Relaxed structures from a DFT study of gaseous LuH; name: lutetium monohydride

They can include metastable forms and fragments. An ion may have rearranged or come apart. Learned potentials proposed many of the starting structures.

The neutral form of LuH (1 H and 1 Lu atoms, singlet), relaxed in ωB97X-D3(BJ):
2
pbc="F F F"
Lu 0.789 -0.183 -0.508
H -0.789 0.183 0.508

The cation of LuH (1 H and 1 Lu atoms, charge +1, doublet), relaxed in ωB97X-D3(BJ):
2
pbc="F F F"
Lu 0.767 -0.135 -0.487
H -0.767 0.135 0.487
